Relaxed structures from a DFT study of an adlayer of atomic F on Ru(0001)

They can include metastable forms and reference structures, such as a clean host or a free molecule. Learned potentials proposed many of the starting structures, and made any amorphous part.

A slab (F16Ru64), relaxed in rev-vdW-DF2 with the first 32 atoms held:
80
Lattice="10.8425 0 0 -5.4212 9.3898 0 0 0 22.5" pbc="T T F"
Ru 0 1.565 6
Ru 2.711 1.565 6
Ru 5.421 1.565 6
Ru 8.132 1.565 6
Ru -1.355 3.912 6
Ru 1.355 3.912 6
Ru 4.066 3.912 6
Ru 6.777 3.912 6
Ru -2.711 6.26 6
Ru 0 6.26 6
Ru 2.711 6.26 6
Ru 5.421 6.26 6
Ru -4.066 8.607 6
Ru -1.355 8.607 6
Ru 1.355 8.607 6
Ru 4.066 8.607 6
Ru 1.355 0.783 8.138
Ru 4.066 0.783 8.138
Ru 6.777 0.783 8.138
Ru 9.487 0.783 8.138
Ru 0 3.13 8.138
Ru 2.711 3.13 8.138
Ru 5.421 3.13 8.138
Ru 8.132 3.13 8.138
Ru -1.355 5.477 8.138
Ru 1.355 5.477 8.138
Ru 4.066 5.477 8.138
Ru 6.777 5.477 8.138
Ru -2.711 7.825 8.138
Ru 0 7.825 8.138
Ru 2.711 7.825 8.138
Ru 5.421 7.825 8.138
Ru 4.045 3.921 10.239
Ru -4.086 8.616 10.239
Ru -0.013 1.57 10.264
Ru 2.681 1.586 10.271
Ru 5.406 1.569 10.258
Ru 8.108 1.581 10.31
Ru -1.373 3.923 10.285
Ru 1.339 3.927 10.302
Ru 6.762 3.926 10.257
Ru -2.726 6.264 10.258
Ru -0.024 6.275 10.31
Ru 2.698 6.265 10.264
Ru 5.392 6.281 10.271
Ru -1.37 8.621 10.257
Ru 1.338 8.618 10.285
Ru 4.049 8.622 10.302
Ru 4.002 0.821 12.301
Ru 5.39 3.149 12.29
Ru 6.712 5.516 12.301
Ru -2.742 7.843 12.29
Ru 1.313 0.717 12.357
Ru 6.642 0.767 12.386
Ru 9.493 0.89 12.373
Ru -0.082 3.074 12.366
Ru 2.747 3.201 12.374
Ru 8.075 3.256 12.381
Ru 4.024 5.412 12.357
Ru -1.49 5.461 12.385
Ru 1.361 5.585 12.373
Ru 2.628 7.769 12.366
Ru 5.457 7.896 12.374
Ru -0.057 7.951 12.38
F 0.589 4.356 13.845
F 3.3 9.051 13.845
F 7.487 1.928 13.863
F 1.796 2.092 13.857
F -0.646 6.623 13.862
F 4.506 6.786 13.856
F -0.805 2.035 14.008
F -2.09 4.341 14.014
F 3.222 4.407 13.996
F 1.905 6.731 14.008
F 0.621 9.037 14.014
F -4.91 9.102 13.995
F 3.906 0.878 14.178
F 5.365 3.162 14.171
F 6.617 5.573 14.178
F -2.767 7.857 14.171

A slab (F16Ru64), relaxed in rev-vdW-DF2 with the first 32 atoms held:
80
Lattice="10.8425 0 0 -5.4212 9.3898 0 0 0 22.5" pbc="T T F"
Ru 0 1.565 6
Ru 2.711 1.565 6
Ru 5.421 1.565 6
Ru 8.132 1.565 6
Ru -1.355 3.912 6
Ru 1.355 3.912 6
Ru 4.066 3.912 6
Ru 6.777 3.912 6
Ru -2.711 6.26 6
Ru 0 6.26 6
Ru 2.711 6.26 6
Ru 5.421 6.26 6
Ru -4.066 8.607 6
Ru -1.355 8.607 6
Ru 1.355 8.607 6
Ru 4.066 8.607 6
Ru 1.355 0.783 8.138
Ru 4.066 0.783 8.138
Ru 6.777 0.783 8.138
Ru 9.487 0.783 8.138
Ru 0 3.13 8.138
Ru 2.711 3.13 8.138
Ru 5.421 3.13 8.138
Ru 8.132 3.13 8.138
Ru -1.355 5.477 8.138
Ru 1.355 5.477 8.138
Ru 4.066 5.477 8.138
Ru 6.777 5.477 8.138
Ru -2.711 7.825 8.138
Ru 0 7.825 8.138
Ru 2.711 7.825 8.138
Ru 5.421 7.825 8.138
Ru 5.443 1.571 10.241
Ru 4.083 3.921 10.243
Ru 6.793 3.923 10.248
Ru 2.733 6.266 10.241
Ru 1.373 8.616 10.243
Ru 4.082 8.617 10.248
Ru 0.012 1.569 10.313
Ru 2.721 1.571 10.268
Ru 8.155 1.575 10.283
Ru -1.345 3.917 10.287
Ru 1.361 3.916 10.27
Ru -2.699 6.263 10.312
Ru 0.011 6.265 10.268
Ru 5.444 6.27 10.284
Ru -4.056 8.611 10.287
Ru -1.349 8.611 10.27
Ru 4.132 0.823 12.313
Ru 6.781 0.776 12.308
Ru 5.415 3.122 12.299
Ru 2.759 3.164 12.312
Ru 1.422 5.518 12.314
Ru 4.07 5.47 12.309
Ru 2.704 7.817 12.299
Ru 0.049 7.858 12.312
Ru 9.518 0.702 12.396
Ru 1.48 0.753 12.393
Ru 0.03 3.241 12.394
Ru 8.077 3.203 12.388
Ru -1.232 5.45 12.393
Ru 6.809 5.397 12.395
Ru -2.68 7.935 12.395
Ru 5.366 7.899 12.388
F 0.649 1.937 13.861
F 8.906 2.02 13.863
F -2.061 6.632 13.863
F 6.196 6.715 13.862
F -0.631 4.327 14.019
F 7.563 4.357 14.018
F -3.342 9.021 14.019
F 4.853 9.052 14.018
F 6.793 0.777 14.174
F 4.194 0.858 14.18
F 5.412 3.127 14.168
F 2.782 3.178 14.18
F 4.081 5.471 14.175
F 1.484 5.552 14.181
F 2.701 7.822 14.168
F 0.072 7.873 14.18

A slab (F16Ru64), relaxed in rev-vdW-DF2 with the first 32 atoms held:
80
Lattice="10.8425 0 0 -5.4212 9.3898 0 0 0 22.5" pbc="T T F"
Ru 0 1.565 6
Ru 2.711 1.565 6
Ru 5.421 1.565 6
Ru 8.132 1.565 6
Ru -1.355 3.912 6
Ru 1.355 3.912 6
Ru 4.066 3.912 6
Ru 6.777 3.912 6
Ru -2.711 6.26 6
Ru 0 6.26 6
Ru 2.711 6.26 6
Ru 5.421 6.26 6
Ru -4.066 8.607 6
Ru -1.355 8.607 6
Ru 1.355 8.607 6
Ru 4.066 8.607 6
Ru 1.355 0.783 8.138
Ru 4.066 0.783 8.138
Ru 6.777 0.783 8.138
Ru 9.487 0.783 8.138
Ru 0 3.13 8.138
Ru 2.711 3.13 8.138
Ru 5.421 3.13 8.138
Ru 8.132 3.13 8.138
Ru -1.355 5.477 8.138
Ru 1.355 5.477 8.138
Ru 4.066 5.477 8.138
Ru 6.777 5.477 8.138
Ru -2.711 7.825 8.138
Ru 0 7.825 8.138
Ru 2.711 7.825 8.138
Ru 5.421 7.825 8.138
Ru -0.002 1.566 10.297
Ru 2.709 1.566 10.297
Ru 5.42 1.566 10.298
Ru 8.13 1.566 10.297
Ru -1.357 3.913 10.298
Ru 1.353 3.913 10.298
Ru 4.064 3.913 10.297
Ru 6.774 3.913 10.297
Ru -2.712 6.261 10.297
Ru -0.002 6.261 10.297
Ru 2.709 6.261 10.297
Ru 5.42 6.262 10.297
Ru -4.068 8.608 10.298
Ru -1.357 8.608 10.297
Ru 1.354 8.608 10.298
Ru 4.064 8.608 10.298
Ru 1.352 0.784 12.349
Ru 4.061 0.785 12.35
Ru 9.483 0.785 12.349
Ru 8.127 3.132 12.349
Ru -1.36 5.48 12.35
Ru 1.351 5.48 12.349
Ru 4.062 5.479 12.349
Ru 6.773 0.784 12.35
Ru -0.006 3.131 12.351
Ru 2.705 3.133 12.35
Ru 5.417 3.132 12.35
Ru 6.772 5.479 12.35
Ru -2.715 7.827 12.35
Ru -0.006 7.827 12.35
Ru 2.706 7.826 12.351
Ru 5.416 7.828 12.351
F -1.343 2.341 13.917
F 1.368 2.339 13.916
F 4.078 2.339 13.917
F 6.788 2.341 13.917
F -2.699 4.689 13.916
F 0.013 4.686 13.916
F 2.722 4.686 13.916
F 5.433 4.686 13.916
F -4.057 7.035 13.916
F -1.344 7.034 13.917
F 1.366 7.035 13.916
F 4.076 7.034 13.917
F -5.41 9.382 13.916
F -2.699 9.38 13.917
F 0.012 9.383 13.916
F 2.722 9.382 13.917

A slab (F20Ru64), relaxed in rev-vdW-DF2 with the first 32 atoms held:
84
Lattice="10.8425 0 0 -5.4212 9.3898 0 0 0 22.5" pbc="T T F"
Ru 0 1.565 6
Ru 2.711 1.565 6
Ru 5.421 1.565 6
Ru 8.132 1.565 6
Ru -1.355 3.912 6
Ru 1.355 3.912 6
Ru 4.066 3.912 6
Ru 6.777 3.912 6
Ru -2.711 6.26 6
Ru 0 6.26 6
Ru 2.711 6.26 6
Ru 5.421 6.26 6
Ru -4.066 8.607 6
Ru -1.355 8.607 6
Ru 1.355 8.607 6
Ru 4.066 8.607 6
Ru 1.355 0.783 8.138
Ru 4.066 0.783 8.138
Ru 6.777 0.783 8.138
Ru 9.487 0.783 8.138
Ru 0 3.13 8.138
Ru 2.711 3.13 8.138
Ru 5.421 3.13 8.138
Ru 8.132 3.13 8.138
Ru -1.355 5.477 8.138
Ru 1.355 5.477 8.138
Ru 4.066 5.477 8.138
Ru 6.777 5.477 8.138
Ru -2.711 7.825 8.138
Ru 0 7.825 8.138
Ru 2.711 7.825 8.138
Ru 5.421 7.825 8.138
Ru -0.029 1.545 10.239
Ru 2.736 1.56 10.245
Ru 4.082 3.893 10.245
Ru -2.707 6.257 10.215
Ru 2.713 6.294 10.239
Ru 5.409 6.251 10.223
Ru -4.065 8.621 10.223
Ru 5.399 1.578 10.283
Ru 8.151 1.581 10.29
Ru -1.379 3.899 10.317
Ru 1.343 3.919 10.272
Ru 6.777 3.883 10.28
Ru 0 6.287 10.317
Ru -1.33 8.621 10.28
Ru 1.35 8.582 10.289
Ru 4.047 8.618 10.28
Ru 6.77 0.785 12.239
Ru 6.774 5.496 12.247
Ru -2.728 7.817 12.247
Ru 5.459 7.802 12.249
Ru 1.373 0.768 12.303
Ru 0.029 2.908 12.341
Ru 2.704 3.133 12.264
Ru 4.088 5.47 12.303
Ru 1.563 5.561 12.341
Ru -1.567 5.598 12.396
Ru 9.594 0.746 12.561
Ru 3.945 0.774 12.562
Ru 5.366 3.238 12.562
Ru 8.151 3.184 12.56
Ru 2.795 7.749 12.56
Ru -0.038 7.779 12.56
F 0.001 4.694 13.216
F 0.159 0.563 13.978
F 2.526 0.786 14.004
F 4.683 1.99 13.993
F 8.853 1.975 14.014
F 6.744 3.17 14.037
F -2.074 4.447 14.034
F 4.645 4.459 14.003
F -0.823 6.614 14.034
F 3.657 6.621 13.979
F 1.36 7.774 14.014
F -0.73 9.004 14.038
F 3.406 8.987 14.032
F 6.765 0.788 14.094
F 2.593 3.194 14.12
F 6.733 5.635 14.111
F 5.634 7.7 14.102
F -2.87 7.78 14.111
F 0.254 2.774 14.221
F 1.792 5.431 14.221

A slab (F20Ru64), relaxed in rev-vdW-DF2 with the first 32 atoms held:
84
Lattice="10.8425 0 0 -5.4212 9.3898 0 0 0 22.5" pbc="T T F"
Ru 0 1.565 6
Ru 2.711 1.565 6
Ru 5.421 1.565 6
Ru 8.132 1.565 6
Ru -1.355 3.912 6
Ru 1.355 3.912 6
Ru 4.066 3.912 6
Ru 6.777 3.912 6
Ru -2.711 6.26 6
Ru 0 6.26 6
Ru 2.711 6.26 6
Ru 5.421 6.26 6
Ru -4.066 8.607 6
Ru -1.355 8.607 6
Ru 1.355 8.607 6
Ru 4.066 8.607 6
Ru 1.355 0.783 8.138
Ru 4.066 0.783 8.138
Ru 6.777 0.783 8.138
Ru 9.487 0.783 8.138
Ru 0 3.13 8.138
Ru 2.711 3.13 8.138
Ru 5.421 3.13 8.138
Ru 8.132 3.13 8.138
Ru -1.355 5.477 8.138
Ru 1.355 5.477 8.138
Ru 4.066 5.477 8.138
Ru 6.777 5.477 8.138
Ru -2.711 7.825 8.138
Ru 0 7.825 8.138
Ru 2.711 7.825 8.138
Ru 5.421 7.825 8.138
Ru -0.029 1.545 10.239
Ru 2.736 1.561 10.245
Ru 4.082 3.893 10.245
Ru -2.707 6.258 10.215
Ru 2.713 6.294 10.239
Ru 5.409 6.251 10.223
Ru -4.065 8.622 10.223
Ru 5.4 1.577 10.284
Ru 8.152 1.582 10.289
Ru -1.379 3.899 10.317
Ru 1.343 3.919 10.272
Ru 6.777 3.884 10.28
Ru 0 6.287 10.317
Ru -1.33 8.621 10.28
Ru 1.351 8.582 10.289
Ru 4.048 8.618 10.28
Ru 6.773 0.785 12.239
Ru 6.774 5.496 12.247
Ru -2.728 7.817 12.247
Ru 5.459 7.803 12.249
Ru 1.373 0.767 12.304
Ru 0.03 2.908 12.341
Ru 2.704 3.134 12.263
Ru 4.088 5.47 12.304
Ru 1.562 5.562 12.341
Ru -1.566 5.599 12.396
Ru 9.592 0.747 12.561
Ru 3.943 0.774 12.561
Ru 5.367 3.24 12.561
Ru 8.152 3.185 12.561
Ru -0.038 7.779 12.561
Ru 2.794 7.751 12.561
F 0.001 4.694 13.217
F 0.159 0.564 13.977
F 2.526 0.788 14.004
F 4.684 1.99 13.991
F 8.855 1.976 14.016
F 6.745 3.171 14.037
F -2.075 4.448 14.035
F 4.646 4.46 14.004
F -0.823 6.615 14.035
F 3.657 6.622 13.978
F 1.36 7.775 14.016
F -0.729 9.005 14.037
F 3.407 8.988 14.033
F 6.766 0.788 14.094
F 2.595 3.196 14.12
F 6.733 5.636 14.111
F 5.635 7.702 14.102
F -2.87 7.782 14.111
F 0.257 2.774 14.221
F 1.792 5.432 14.221

A slab (F20Ru64), relaxed in rev-vdW-DF2 with the first 32 atoms held:
84
Lattice="10.8425 0 0 -5.4212 9.3898 0 0 0 22.5" pbc="T T F"
Ru 0 1.565 6
Ru 2.711 1.565 6
Ru 5.421 1.565 6
Ru 8.132 1.565 6
Ru -1.355 3.912 6
Ru 1.355 3.912 6
Ru 4.066 3.912 6
Ru 6.777 3.912 6
Ru -2.711 6.26 6
Ru 0 6.26 6
Ru 2.711 6.26 6
Ru 5.421 6.26 6
Ru -4.066 8.607 6
Ru -1.355 8.607 6
Ru 1.355 8.607 6
Ru 4.066 8.607 6
Ru 1.355 0.783 8.138
Ru 4.066 0.783 8.138
Ru 6.777 0.783 8.138
Ru 9.487 0.783 8.138
Ru 0 3.13 8.138
Ru 2.711 3.13 8.138
Ru 5.421 3.13 8.138
Ru 8.132 3.13 8.138
Ru -1.355 5.477 8.138
Ru 1.355 5.477 8.138
Ru 4.066 5.477 8.138
Ru 6.777 5.477 8.138
Ru -2.711 7.825 8.138
Ru 0 7.825 8.138
Ru 2.711 7.825 8.138
Ru 5.421 7.825 8.138
Ru 5.415 1.562 10.246
Ru -1.392 3.91 10.219
Ru 1.352 3.921 10.241
Ru -4.063 8.637 10.225
Ru 1.371 8.581 10.231
Ru -0.006 1.518 10.266
Ru 2.706 1.539 10.278
Ru 8.171 1.587 10.268
Ru 4.062 3.922 10.292
Ru 6.79 3.912 10.268
Ru -2.692 6.245 10.274
Ru 0.018 6.282 10.309
Ru 2.707 6.267 10.296
Ru 5.415 6.251 10.253
Ru -1.388 8.605 10.309
Ru 4.017 8.637 10.271
Ru 6.827 0.796 12.238
Ru -0.023 3.08 12.229
Ru 5.372 7.873 12.232
Ru 2.557 3.03 12.297
Ru 5.532 3.074 12.296
Ru 4.136 0.907 12.415
Ru -1.427 5.228 12.36
Ru 1.474 5.363 12.411
Ru 6.774 5.523 12.357
Ru 4.096 5.616 12.388
Ru -2.932 7.935 12.356
Ru 0.225 7.908 12.365
Ru 9.481 0.789 12.527
Ru 1.491 0.829 12.671
Ru 7.979 3.213 12.697
Ru 2.687 7.703 12.69
F -1.383 7.028 13.27
F 3.997 3.845 13.479
F 0.012 5.493 13.781
F -0.727 8.981 13.83
F -3.401 6.577 13.942
F 0.025 0.783 14.041
F 5.564 5.324 13.96
F 6.722 0.746 14.112
F 4.368 1.754 14.148
F 8.782 1.988 14.052
F 2.04 2.17 14.074
F 6.545 3.103 14.094
F -0.042 3.189 14.102
F -2.181 4.471 14.124
F 3.502 6.584 14.123
F 1.249 7.597 14.119
F 5.478 7.838 14.103
F -3.159 9.037 14.105
F 3.356 8.99 14.059
F 2.057 4.744 14.157

A slab (F20Ru64), relaxed in rev-vdW-DF2 with the first 32 atoms held:
84
Lattice="10.8425 0 0 -5.4212 9.3898 0 0 0 22.5" pbc="T T F"
Ru 0 1.565 6
Ru 2.711 1.565 6
Ru 5.421 1.565 6
Ru 8.132 1.565 6
Ru -1.355 3.912 6
Ru 1.355 3.912 6
Ru 4.066 3.912 6
Ru 6.777 3.912 6
Ru -2.711 6.26 6
Ru 0 6.26 6
Ru 2.711 6.26 6
Ru 5.421 6.26 6
Ru -4.066 8.607 6
Ru -1.355 8.607 6
Ru 1.355 8.607 6
Ru 4.066 8.607 6
Ru 1.355 0.783 8.138
Ru 4.066 0.783 8.138
Ru 6.777 0.783 8.138
Ru 9.487 0.783 8.138
Ru 0 3.13 8.138
Ru 2.711 3.13 8.138
Ru 5.421 3.13 8.138
Ru 8.132 3.13 8.138
Ru -1.355 5.477 8.138
Ru 1.355 5.477 8.138
Ru 4.066 5.477 8.138
Ru 6.777 5.477 8.138
Ru -2.711 7.825 8.138
Ru 0 7.825 8.138
Ru 2.711 7.825 8.138
Ru 5.421 7.825 8.138
Ru 5.419 1.566 10.245
Ru -2.727 6.269 10.177
Ru 5.39 6.25 10.25
Ru -0.006 1.537 10.265
Ru 2.701 1.56 10.265
Ru 8.156 1.581 10.286
Ru -1.381 3.899 10.299
Ru 1.36 3.91 10.294
Ru 4.066 3.923 10.265
Ru 6.775 3.924 10.273
Ru -0.001 6.289 10.299
Ru 2.732 6.28 10.265
Ru -4.073 8.64 10.25
Ru -1.365 8.603 10.273
Ru 1.354 8.579 10.286
Ru 4.028 8.629 10.279
Ru 6.807 0.765 12.246
Ru 5.395 7.84 12.249
Ru 4.107 0.824 12.315
Ru 0.005 2.922 12.345
Ru 2.747 3.109 12.303
Ru 5.406 3.074 12.315
Ru 6.765 5.545 12.29
Ru -1.594 5.615 12.276
Ru 1.538 5.578 12.345
Ru -2.775 7.802 12.29
Ru 1.428 0.833 12.596
Ru 9.523 0.783 12.57
Ru 8.114 3.21 12.586
Ru 4.059 5.39 12.596
Ru -0.078 7.802 12.586
Ru 2.728 7.795 12.57
F -0.092 4.748 13.152
F 4.56 2.062 13.917
F 5.572 5.28 13.943
F -3.257 6.576 13.911
F -3.141 8.967 13.943
F 2.192 2.003 14.03
F 8.781 1.998 14.039
F 6.631 3.218 13.963
F 3.428 4.143 14.03
F -2.17 4.443 14.044
F -0.867 6.701 14.044
F 1.305 7.829 14.039
F 3.366 9.012 14.042
F -0.826 9.081 13.963
F 0.07 0.645 14.067
F 6.704 0.825 14.103
F 3.543 6.66 14.067
F 5.553 7.75 14.104
F 0.089 2.912 14.245
F 1.589 5.51 14.245

A slab (F22Ru64), relaxed in rev-vdW-DF2 with the first 32 atoms held:
86
Lattice="10.8425 0 0 -5.4212 9.3898 0 0 0 22.5" pbc="T T F"
Ru 0 1.565 6
Ru 2.711 1.565 6
Ru 5.421 1.565 6
Ru 8.132 1.565 6
Ru -1.355 3.912 6
Ru 1.355 3.912 6
Ru 4.066 3.912 6
Ru 6.777 3.912 6
Ru -2.711 6.26 6
Ru 0 6.26 6
Ru 2.711 6.26 6
Ru 5.421 6.26 6
Ru -4.066 8.607 6
Ru -1.355 8.607 6
Ru 1.355 8.607 6
Ru 4.066 8.607 6
Ru 1.355 0.783 8.138
Ru 4.066 0.783 8.138
Ru 6.777 0.783 8.138
Ru 9.487 0.783 8.138
Ru 0 3.13 8.138
Ru 2.711 3.13 8.138
Ru 5.421 3.13 8.138
Ru 8.132 3.13 8.138
Ru -1.355 5.477 8.138
Ru 1.355 5.477 8.138
Ru 4.066 5.477 8.138
Ru 6.777 5.477 8.138
Ru -2.711 7.825 8.138
Ru 0 7.825 8.138
Ru 2.711 7.825 8.138
Ru 5.421 7.825 8.138
Ru 0.009 6.258 10.214
Ru 2.708 6.264 10.217
Ru 5.435 6.31 10.213
Ru -4.077 8.575 10.244
Ru -1.367 8.596 10.201
Ru 1.349 8.637 10.2
Ru 4.106 8.576 10.231
Ru -0.004 1.554 10.324
Ru 2.68 1.599 10.278
Ru 5.417 1.6 10.306
Ru 8.138 1.552 10.273
Ru -1.361 3.907 10.285
Ru 1.357 3.927 10.275
Ru 4.035 3.921 10.313
Ru -2.736 6.253 10.314
Ru 6.769 3.894 10.357
Ru 0.047 7.874 12.217
Ru 3.912 0.659 12.251
Ru 1.301 5.639 12.347
Ru 4.207 5.853 12.306
Ru 2.64 7.838 12.252
Ru -2.579 7.88 12.344
Ru 9.427 0.548 12.387
Ru 1.384 0.596 12.382
Ru 6.894 0.695 12.383
Ru -0.013 3.348 12.351
Ru 6.517 5.502 12.418
Ru -1.143 5.555 12.387
Ru 8.323 2.842 12.452
Ru 5.205 3.319 12.489
Ru 2.677 2.844 12.61
F -2.707 4.694 13.307
F -0.048 1.661 13.433
F 2.896 4.817 13.409
F 5.207 1.365 13.522
F 6.762 2.952 13.686
F -3.957 7.261 13.733
F -1.757 6.672 13.908
F -2.037 9.049 13.95
F 1.319 3.305 13.975
F -0.627 4.462 14.024
F 2.467 7.773 14.111
F 0.115 8.115 14.074
F 7.167 0.573 14.236
F 1.079 5.938 14.196
F 4.375 6.569 14.206
Ru 5.329 8.288 14.207
F 3.091 2.006 14.305
F 8.866 2.524 14.261
F 4.679 3.676 14.279
F 6.255 5.259 14.312
F 9.377 0.168 14.545
F 1.239 0.265 14.52
F 5.487 7.979 16.038

A slab (F22Ru64), relaxed in rev-vdW-DF2 with the first 32 atoms held:
86
Lattice="10.8425 0 0 -5.4212 9.3898 0 0 0 22.5" pbc="T T F"
Ru 0 1.565 6
Ru 2.711 1.565 6
Ru 5.421 1.565 6
Ru 8.132 1.565 6
Ru -1.355 3.912 6
Ru 1.355 3.912 6
Ru 4.066 3.912 6
Ru 6.777 3.912 6
Ru -2.711 6.26 6
Ru 0 6.26 6
Ru 2.711 6.26 6
Ru 5.421 6.26 6
Ru -4.066 8.607 6
Ru -1.355 8.607 6
Ru 1.355 8.607 6
Ru 4.066 8.607 6
Ru 1.355 0.783 8.138
Ru 4.066 0.783 8.138
Ru 6.777 0.783 8.138
Ru 9.487 0.783 8.138
Ru 0 3.13 8.138
Ru 2.711 3.13 8.138
Ru 5.421 3.13 8.138
Ru 8.132 3.13 8.138
Ru -1.355 5.477 8.138
Ru 1.355 5.477 8.138
Ru 4.066 5.477 8.138
Ru 6.777 5.477 8.138
Ru -2.711 7.825 8.138
Ru 0 7.825 8.138
Ru 2.711 7.825 8.138
Ru 5.421 7.825 8.138
Ru 1.362 3.924 10.226
Ru 4.064 3.878 10.23
Ru -1.363 3.965 10.18
Ru -0.004 6.242 10.249
Ru 5.425 6.235 10.214
Ru 2.729 6.291 10.247
Ru -4.058 8.582 10.217
Ru 1.389 8.577 10.2
Ru -0.001 1.576 10.274
Ru 2.713 1.565 10.281
Ru 8.149 1.574 10.279
Ru 6.761 3.929 10.323
Ru -2.701 6.229 10.295
Ru -1.35 8.611 10.311
Ru 4.024 8.653 10.307
Ru 5.42 1.552 10.359
Ru -0.076 3.326 12.243
Ru 1.307 0.544 12.329
Ru 8.329 3.322 12.326
Ru 4.062 5.397 12.256
Ru 1.422 5.493 12.3
Ru 0.259 7.705 12.273
Ru 5.451 7.744 12.252
Ru 7.116 0.459 12.374
Ru 2.728 3.248 12.4
Ru -2.83 7.728 12.35
Ru 3.858 0.929 12.512
Ru 9.564 1.076 12.453
Ru 6.669 5.588 12.452
Ru 5.131 3.093 12.551
Ru -1.143 5.532 12.799
Ru 2.712 7.576 12.867
F 6.862 2.275 13.144
F 1.2 2.272 13.389
F -1.223 8.402 13.37
F 5.564 0.614 13.61
F 4.371 8.783 13.589
F 6.188 4.321 13.822
F -2.8 5.523 13.955
F 5.778 6.798 13.976
F -0.325 4.054 14.057
F 4.092 5.235 14.112
F 1.03 7.774 14.093
F 1.058 0.155 14.16
F 7.781 0.377 14.203
F -0.905 1.608 14.225
F 8.426 3.315 14.222
F 1.53 5.406 14.17
F -3.069 7.744 14.226
F 3.296 0.988 14.31
F 2.758 3.471 14.264
F 4.875 2.713 14.404
F -0.771 6.388 14.432
F 3.207 7.17 14.613

A slab (F22Ru64), relaxed in rev-vdW-DF2 with the first 32 atoms held:
86
Lattice="10.8425 0 0 -5.4212 9.3898 0 0 0 22.5" pbc="T T F"
Ru 0 1.565 6
Ru 2.711 1.565 6
Ru 5.421 1.565 6
Ru 8.132 1.565 6
Ru -1.355 3.912 6
Ru 1.355 3.912 6
Ru 4.066 3.912 6
Ru 6.777 3.912 6
Ru -2.711 6.26 6
Ru 0 6.26 6
Ru 2.711 6.26 6
Ru 5.421 6.26 6
Ru -4.066 8.607 6
Ru -1.355 8.607 6
Ru 1.355 8.607 6
Ru 4.066 8.607 6
Ru 1.355 0.783 8.138
Ru 4.066 0.783 8.138
Ru 6.777 0.783 8.138
Ru 9.487 0.783 8.138
Ru 0 3.13 8.138
Ru 2.711 3.13 8.138
Ru 5.421 3.13 8.138
Ru 8.132 3.13 8.138
Ru -1.355 5.477 8.138
Ru 1.355 5.477 8.138
Ru 4.066 5.477 8.138
Ru 6.777 5.477 8.138
Ru -2.711 7.825 8.138
Ru 0 7.825 8.138
Ru 2.711 7.825 8.138
Ru 5.421 7.825 8.138
Ru -2.717 6.272 10.224
Ru 0.026 6.304 10.184
Ru 2.695 6.273 10.232
Ru 5.462 6.306 10.16
Ru -4.125 8.601 10.232
Ru 1.283 8.622 10.25
Ru 4.087 8.554 10.227
Ru 8.147 1.543 10.297
Ru 0.011 1.57 10.306
Ru 2.704 1.597 10.25
Ru 5.428 1.58 10.308
Ru -1.349 3.899 10.307
Ru 1.356 3.927 10.315
Ru 4.061 3.93 10.318
Ru 6.786 3.882 10.348
Ru -1.366 8.589 10.252
Ru -1.221 5.722 12.226
Ru 3.938 0.664 12.266
Ru 6.705 5.592 12.322
Ru 4.363 5.888 12.251
Ru -2.892 7.787 12.288
Ru 2.61 7.803 12.259
Ru 9.487 0.488 12.364
Ru 6.938 0.639 12.422
Ru 1.446 0.678 12.383
Ru 1.237 5.656 12.38
Ru 8.34 2.809 12.498
Ru 2.794 2.903 12.455
Ru -0.053 3.439 12.518
Ru 5.248 3.362 12.481
Ru -0.035 7.875 12.923
F -2.508 4.687 13.314
F 2.941 4.923 13.268
F 5.397 1.436 13.482
F -0.013 1.641 13.457
F 6.815 3.103 13.726
F 1.501 3.267 13.88
F -1.447 9.019 13.995
F 3.331 2.038 14.139
F -1.095 6.47 14.056
F 4.685 6.696 14.086
F 2.667 7.593 14.107
F 4.766 3.907 14.246
F 6.519 5.489 14.21
Ru 5.892 8.257 14.179
F 7.351 0.527 14.257
F 8.808 2.317 14.284
F -0.535 4.028 14.276
F 1.105 5.75 14.258
F -3.175 7.461 14.308
F 4.238 9.274 14.336
F 1.631 0.414 14.46
F 0.551 8.131 14.661
F 5.778 8.103 16.023

A slab (F22Ru64), relaxed in rev-vdW-DF2 with the first 32 atoms held:
86
Lattice="10.8425 0 0 -5.4212 9.3898 0 0 0 22.5" pbc="T T F"
Ru 0 1.565 6
Ru 2.711 1.565 6
Ru 5.421 1.565 6
Ru 8.132 1.565 6
Ru -1.355 3.912 6
Ru 1.355 3.912 6
Ru 4.066 3.912 6
Ru 6.777 3.912 6
Ru -2.711 6.26 6
Ru 0 6.26 6
Ru 2.711 6.26 6
Ru 5.421 6.26 6
Ru -4.066 8.607 6
Ru -1.355 8.607 6
Ru 1.355 8.607 6
Ru 4.066 8.607 6
Ru 1.355 0.783 8.138
Ru 4.066 0.783 8.138
Ru 6.777 0.783 8.138
Ru 9.487 0.783 8.138
Ru 0 3.13 8.138
Ru 2.711 3.13 8.138
Ru 5.421 3.13 8.138
Ru 8.132 3.13 8.138
Ru -1.355 5.477 8.138
Ru 1.355 5.477 8.138
Ru 4.066 5.477 8.138
Ru 6.777 5.477 8.138
Ru -2.711 7.825 8.138
Ru 0 7.825 8.138
Ru 2.711 7.825 8.138
Ru 5.421 7.825 8.138
Ru 8.136 1.582 10.208
Ru 1.321 3.907 10.213
Ru 0.009 6.256 10.205
Ru 2.735 6.251 10.206
Ru 1.348 8.618 10.228
Ru 4.069 8.616 10.21
Ru -0.003 1.609 10.253
Ru 2.688 1.555 10.268
Ru 5.403 1.555 10.306
Ru -1.332 3.906 10.327
Ru 4.088 3.899 10.305
Ru -2.714 6.259 10.281
Ru 5.424 6.254 10.265
Ru -4.054 8.61 10.302
Ru -1.351 8.618 10.274
Ru 6.763 3.908 10.359
Ru 1.435 5.536 12.236
Ru 2.718 7.803 12.241
Ru 9.479 0.784 12.269
Ru 2.426 3.102 12.274
Ru 0.111 7.675 12.342
Ru 5.217 7.818 12.346
Ru 6.983 0.766 12.356
Ru 1.244 0.936 12.415
Ru 8.153 2.908 12.42
Ru -1.159 5.575 12.351
Ru 4.047 5.626 12.384
Ru -2.477 7.697 12.369
Ru 5.499 2.849 12.525
Ru 6.673 5.771 12.46
Ru 3.747 0.965 12.583
Ru -0.068 3.103 12.94
F 5.372 0.081 13.323
F -4.023 8.484 13.338
F 3.854 3.823 13.437
F -2.664 4.684 13.358
F 6.01 4.374 13.706
F -1.861 6.682 14.014
F -2.035 8.935 13.972
F 9.523 0.585 14.11
F 1.634 3.29 14.085
F -0.47 4.779 14.057
F 1.704 5.587 14.082
F 2.625 7.817 14.092
F 7.284 0.574 14.203
F 4.045 5.876 14.242
F 0.3 7.428 14.201
F 4.905 7.916 14.195
F 1.149 1.026 14.298
F 3.48 1.726 14.318
F 5.659 2.293 14.328
F 8.041 2.682 14.281
F 6.694 6.382 14.272
F -0.562 2.605 14.657
